Relaxed structures from a DFT study of imidazole adsorbed on amorphous SiO2 with 4.1 OH per nm²

They can include metastable forms and reference structures, such as a clean host or a free molecule. Learned potentials proposed many of the starting structures, and made any amorphous part.

A slab (C3H16N2O60Si29), relaxed in r2SCAN+rVV10 with the first 34 atoms held:
110
Lattice="12.0481 0 0 -0.1842 12.0409 0 0 0 32" pbc="T T F"
H 6.495 8.504 5
H 1.397 2.37 5.221
H 5.891 4.253 5.189
H 11.44 11.547 5.236
O 0.269 11.591 5.618
O 0.771 2.226 5.933
O 8.161 3.645 6.092
H 10.633 4.226 6.212
Si 6.606 3.958 6.436
Si 6.571 8.685 6.449
Si 0.771 0.764 6.654
O 7.192 10.182 6.744
H 2.94 4.14 6.884
Si 9.444 3.98 7.027
O 5.941 2.668 7.147
O 7.549 7.546 7.092
O 5.076 8.57 7.086
O 2.237 0.405 7.21
O 6.488 5.182 7.481
O 9.145 0.083 7.704
O 11.695 0.874 7.784
O 9.067 5.368 7.81
O 3.884 10.753 7.875
O 9.703 2.679 7.951
Si 7.654 6.183 7.968
Si 7.948 10.878 8
Si 3.326 0.06 8.346
Si 10.2 1.178 8.301
Si 4.285 9.267 8.312
O 8.806 9.659 8.647
O 2.967 8.441 8.835
O 6.863 11.426 9.101
O 5.329 9.28 9.562
O 2.308 11.819 9.685
Si 3.014 4.294 8.329
O 3.026 5.89 8.454
O 4.473 1.16 8.658
Si 5.362 2.512 8.662
O 4.38 3.74 8.992
O 1.799 3.594 9.146
O 7.32 6.425 9.533
Si 2.855 7.018 9.566
O 6.541 2.61 9.782
O 10.347 1.1 9.905
Si 9.193 9.474 10.217
O 1.408 6.788 10.26
O 10.67 10.015 10.509
O 11.732 3.277 10.564
O 4.138 7.027 10.574
Si 1.302 3.318 10.667
O 9.002 7.961 10.719
Si 7.1 11.49 10.704
O 9.038 3.179 10.78
Si 10.452 2.366 10.923
Si 4.966 8.396 10.911
Si 7.604 2.435 10.992
Si 7.664 7.073 10.967
Si 2.003 0.285 11.138
O 7.957 0.859 11.061
O 8.162 10.352 11.105
O 1.954 1.918 11.203
O 0.324 11.8 11.389
O 6.408 7.977 11.505
O 1.712 4.586 11.623
Si 1.182 6.131 11.732
O 5.851 11.319 11.715
Si 11.397 10.603 11.828
O 3.979 9.256 11.853
O 7.969 6.013 12.14
O 11.721 6.162 12.322
O 2.761 11.625 12.265
O 10.707 1.837 12.42
O 0.188 9.348 12.402
O 7.066 2.786 12.477
O 1.963 7.203 12.689
O 10.307 11.265 12.862
Si 3.362 10.274 12.952
Si 1.152 8.462 13.367
H 7.974 10.329 13.396
Si 5.941 11.276 13.366
Si 10.243 0.72 13.492
Si 8.318 6.316 13.71
Si 7.297 1.911 13.848
O 9.731 7.118 13.771
O 6.188 0.742 13.917
O 8.716 1.097 13.872
Si 11.239 6.548 13.856
O 2.276 9.5 13.877
O 7.128 10.283 13.858
O 4.559 10.689 13.938
H 1.008 2.108 14.228
H 6.973 8.053 14.216
H 3.732 1.626 14.328
O 7.135 7.128 14.441
O 0.166 7.738 14.429
C 3.154 2.511 14.53
C 1.814 2.774 14.487
O 8.542 4.909 14.504
O 11.172 0.756 14.815
N 1.585 4.081 14.849
H 9.473 4.788 14.786
O 11.254 5.241 14.797
N 3.745 3.686 14.921
H 0.117 4.764 14.875
O 7.035 2.861 15.117
H 7.531 3.707 15.058
H 4.738 3.809 15.068
C 2.772 4.604 15.103
H 2.964 5.618 15.412
H 10.967 1.384 15.51

A slab (C3H16N2O60Si29), relaxed in r2SCAN+rVV10 with the first 34 atoms held:
110
Lattice="12.0481 0 0 -0.1842 12.0409 0 0 0 32" pbc="T T F"
H 6.495 8.504 5
H 1.397 2.37 5.221
H 5.891 4.253 5.189
H 11.44 11.547 5.236
O 0.269 11.591 5.618
O 0.771 2.226 5.933
O 8.161 3.645 6.092
H 10.633 4.226 6.212
Si 6.606 3.958 6.436
Si 6.571 8.685 6.449
Si 0.771 0.764 6.654
O 7.192 10.182 6.744
H 2.94 4.14 6.884
Si 9.444 3.98 7.027
O 5.941 2.668 7.147
O 7.549 7.546 7.092
O 5.076 8.57 7.086
O 2.237 0.405 7.21
O 6.488 5.182 7.481
O 9.145 0.083 7.704
O 11.695 0.874 7.784
O 9.067 5.368 7.81
O 3.884 10.753 7.875
O 9.703 2.679 7.951
Si 7.654 6.183 7.968
Si 7.948 10.878 8
Si 3.326 0.06 8.346
Si 10.2 1.178 8.301
Si 4.285 9.267 8.312
O 8.806 9.659 8.647
O 2.967 8.441 8.835
O 6.863 11.426 9.101
O 5.329 9.28 9.562
O 2.308 11.819 9.685
Si 3.015 4.296 8.328
O 3.029 5.892 8.455
O 4.472 1.16 8.657
Si 5.361 2.512 8.661
O 4.38 3.741 8.991
O 1.799 3.601 9.145
O 7.311 6.447 9.522
Si 2.856 7.019 9.567
O 6.541 2.611 9.775
O 10.346 1.105 9.905
Si 9.181 9.478 10.221
O 1.408 6.796 10.258
O 10.652 10.035 10.511
O 11.729 3.286 10.55
O 4.136 7.029 10.578
Si 1.298 3.325 10.665
O 9.002 7.966 10.733
Si 7.09 11.499 10.704
O 9.034 3.183 10.774
Si 10.45 2.377 10.916
Si 4.975 8.392 10.916
Si 7.601 2.439 10.988
Si 7.674 7.06 10.964
Si 1.995 0.292 11.134
O 7.958 0.863 11.057
O 8.138 10.345 11.108
O 1.954 1.926 11.201
O 0.308 11.824 11.374
O 6.408 7.94 11.528
O 1.699 4.593 11.623
Si 1.168 6.137 11.727
O 5.834 11.34 11.711
Si 11.383 10.63 11.823
O 3.997 9.251 11.871
O 8.006 5.931 12.056
O 11.702 6.18 12.306
O 2.741 11.615 12.257
O 10.715 1.86 12.415
O 0.188 9.38 12.39
O 7.049 2.794 12.466
O 1.939 7.209 12.696
O 10.295 11.285 12.864
Si 3.358 10.276 12.952
H 7.907 10.276 13.295
Si 1.129 8.477 13.358
Si 5.926 11.31 13.364
Si 10.236 0.754 13.482
Si 8.433 5.926 13.627
Si 7.294 1.925 13.839
O 9.698 6.93 13.838
O 6.159 0.78 13.911
O 8.699 1.093 13.853
Si 11.263 6.511 13.869
O 2.269 9.498 13.875
O 7.132 10.357 13.863
O 4.543 10.72 13.94
O 8.907 4.443 14.105
H 6.717 7.164 14.356
O 0.113 7.776 14.409
H 3.796 1.553 14.498
H 1.084 2.149 14.469
H 9.826 4.427 14.453
O 7.164 6.335 14.547
C 3.263 2.479 14.63
C 1.934 2.795 14.613
O 11.185 0.947 14.781
N 1.779 4.142 14.845
O 11.434 5.203 14.786
N 3.922 3.658 14.872
H 0.337 4.79 14.857
H 4.926 3.749 14.973
C 2.996 4.634 14.995
O 7.017 2.859 15.127
H 7.629 3.613 15.146
H 3.243 5.664 15.188
H 10.988 0.467 15.586

A slab (C3H16N2O60Si29), relaxed in r2SCAN+rVV10 with the first 34 atoms held:
110
Lattice="12.0481 0 0 -0.1842 12.0409 0 0 0 32" pbc="T T F"
H 6.495 8.504 5
H 1.397 2.37 5.221
H 5.891 4.253 5.189
H 11.44 11.547 5.236
O 0.269 11.591 5.618
O 0.771 2.226 5.933
O 8.161 3.645 6.092
H 10.633 4.226 6.212
Si 6.606 3.958 6.436
Si 6.571 8.685 6.449
Si 0.771 0.764 6.654
O 7.192 10.182 6.744
H 2.94 4.14 6.884
Si 9.444 3.98 7.027
O 5.941 2.668 7.147
O 7.549 7.546 7.092
O 5.076 8.57 7.086
O 2.237 0.405 7.21
O 6.488 5.182 7.481
O 9.145 0.083 7.704
O 11.695 0.874 7.784
O 9.067 5.368 7.81
O 3.884 10.753 7.875
O 9.703 2.679 7.951
Si 7.654 6.183 7.968
Si 7.948 10.878 8
Si 3.326 0.06 8.346
Si 10.2 1.178 8.301
Si 4.285 9.267 8.312
O 8.806 9.659 8.647
O 2.967 8.441 8.835
O 6.863 11.426 9.101
O 5.329 9.28 9.562
O 2.308 11.819 9.685
Si 3.032 4.341 8.306
O 3.147 5.936 8.409
Si 5.336 2.516 8.645
O 4.469 1.157 8.653
O 1.784 3.641 9.047
O 4.368 3.741 8.999
O 7.351 6.43 9.55
Si 2.929 6.999 9.588
O 6.519 2.605 9.748
O 10.319 1.122 9.914
Si 9.192 9.515 10.227
O 11.692 3.329 10.354
O 1.633 6.537 10.398
Si 1.258 3.344 10.552
O 4.223 7.063 10.59
O 10.645 10.091 10.593
O 8.995 3.254 10.667
O 9.033 7.998 10.717
Si 7.1 11.541 10.699
Si 10.425 2.476 10.823
Si 7.59 2.487 10.937
Si 5.003 8.444 10.938
Si 7.695 7.112 10.97
Si 1.982 0.317 11.111
O 7.951 0.914 11.081
O 1.902 1.931 11.089
O 8.139 10.384 11.1
O 0.311 11.845 11.438
O 6.456 8.03 11.516
O 1.704 4.435 11.611
O 5.842 11.407 11.707
O 4.041 9.308 11.912
Si 11.245 10.803 11.919
Si 1.565 6.082 12.02
O 8.039 6.107 12.193
O 2.803 11.718 12.219
O 10.686 2.117 12.371
O 7.043 2.919 12.4
O 1.663 7.743 12.405
H 3.484 3.71 12.741
O 10.104 11.583 12.804
O 0.156 5.833 12.88
O 11.867 9.671 12.864
Si 3.382 10.381 12.941
N 3.071 5.777 13.139
C 3.719 4.614 13.271
Si 1.009 8.75 13.439
H 8.046 10.649 13.435
Si 5.945 11.42 13.353
Si 10.226 1.037 13.463
Si 8.497 6.518 13.705
O 10.008 7.099 13.7
Si 7.263 2.099 13.8
O 6.193 0.899 13.879
O 8.725 1.41 13.935
O 2.228 9.734 13.883
O 7.189 10.495 13.857
O 4.583 10.802 13.938
C 3.691 6.672 13.995
Si 11.479 6.569 14.113
H 3.379 7.692 14.082
H 7.311 8.448 14.066
N 4.698 4.745 14.166
H 5.367 4.022 14.447
O 7.476 7.555 14.399
O 8.509 5.168 14.639
C 4.702 6.033 14.637
O 0.324 7.845 14.617
O 11.257 1.171 14.705
O 6.91 3.12 15.003
H 7.484 3.924 14.988
H 9.363 5.061 15.096
O 11.206 5.502 15.331
H 5.429 6.388 15.344
H 11.268 0.483 15.372
H 11.842 4.79 15.438

A slab (C3H16N2O60Si29), relaxed in r2SCAN+rVV10 with the first 34 atoms held:
110
Lattice="12.0481 0 0 -0.1842 12.0409 0 0 0 32" pbc="T T F"
H 6.495 8.504 5
H 1.397 2.37 5.221
H 5.891 4.253 5.189
H 11.44 11.547 5.236
O 0.269 11.591 5.618
O 0.771 2.226 5.933
O 8.161 3.645 6.092
H 10.633 4.226 6.212
Si 6.606 3.958 6.436
Si 6.571 8.685 6.449
Si 0.771 0.764 6.654
O 7.192 10.182 6.744
H 2.94 4.14 6.884
Si 9.444 3.98 7.027
O 5.941 2.668 7.147
O 7.549 7.546 7.092
O 5.076 8.57 7.086
O 2.237 0.405 7.21
O 6.488 5.182 7.481
O 9.145 0.083 7.704
O 11.695 0.874 7.784
O 9.067 5.368 7.81
O 3.884 10.753 7.875
O 9.703 2.679 7.951
Si 7.654 6.183 7.968
Si 7.948 10.878 8
Si 3.326 0.06 8.346
Si 10.2 1.178 8.301
Si 4.285 9.267 8.312
O 8.806 9.659 8.647
O 2.967 8.441 8.835
O 6.863 11.426 9.101
O 5.329 9.28 9.562
O 2.308 11.819 9.685
Si 3.014 4.291 8.329
O 3.02 5.888 8.455
O 4.472 1.162 8.661
Si 5.364 2.513 8.665
O 4.382 3.742 8.991
O 1.803 3.58 9.143
O 7.32 6.422 9.534
Si 2.853 7.017 9.567
O 6.536 2.617 9.792
O 10.351 1.099 9.904
Si 9.192 9.472 10.217
O 1.408 6.783 10.261
O 10.674 10.006 10.505
O 11.734 3.273 10.565
O 4.136 7.028 10.573
Si 1.304 3.313 10.665
O 8.999 7.96 10.716
Si 7.104 11.492 10.704
O 9.041 3.181 10.776
Si 10.452 2.364 10.921
Si 4.964 8.397 10.91
O 7.96 0.863 11.049
Si 7.607 2.438 10.997
Si 7.659 7.075 10.968
Si 2.004 0.28 11.138
O 8.168 10.357 11.105
O 1.951 1.913 11.216
O 0.332 11.781 11.391
O 6.407 7.987 11.499
O 1.723 4.577 11.618
Si 1.19 6.121 11.734
O 5.855 11.328 11.721
O 3.975 9.262 11.848
Si 11.407 10.58 11.825
O 7.956 6.028 12.154
O 11.73 6.141 12.326
O 2.765 11.636 12.275
O 10.705 1.827 12.416
O 0.192 9.321 12.396
O 7.091 2.78 12.493
O 1.974 7.195 12.685
O 10.331 11.241 12.87
Si 3.361 10.271 12.952
Si 1.157 8.444 13.369
Si 5.937 11.291 13.372
Si 10.255 0.699 13.482
H 7.992 10.395 13.476
Si 8.296 6.381 13.719
O 8.712 1.015 13.837
Si 11.227 6.538 13.849
O 9.736 7.144 13.75
O 6.171 0.762 13.922
Si 7.328 1.893 13.857
O 2.271 9.498 13.873
O 7.12 10.298 13.874
O 4.555 10.695 13.938
H 1.215 1.864 14.249
H 3.764 1.868 14.247
H 7.011 8.186 14.18
O 7.14 7.256 14.41
O 0.174 7.712 14.429
C 1.841 2.715 14.464
N 3.191 2.674 14.451
O 8.475 4.999 14.563
O 11.185 0.771 14.805
N 1.417 3.92 14.798
C 3.66 3.918 14.793
H -0.017 4.639 14.823
H 9.409 4.856 14.826
O 11.186 5.229 14.787
H 4.714 4.126 14.868
C 2.547 4.68 15.004
H 7.568 3.708 15.066
O 7.167 2.815 15.151
H 2.484 5.715 15.294
H 10.963 1.405 15.49
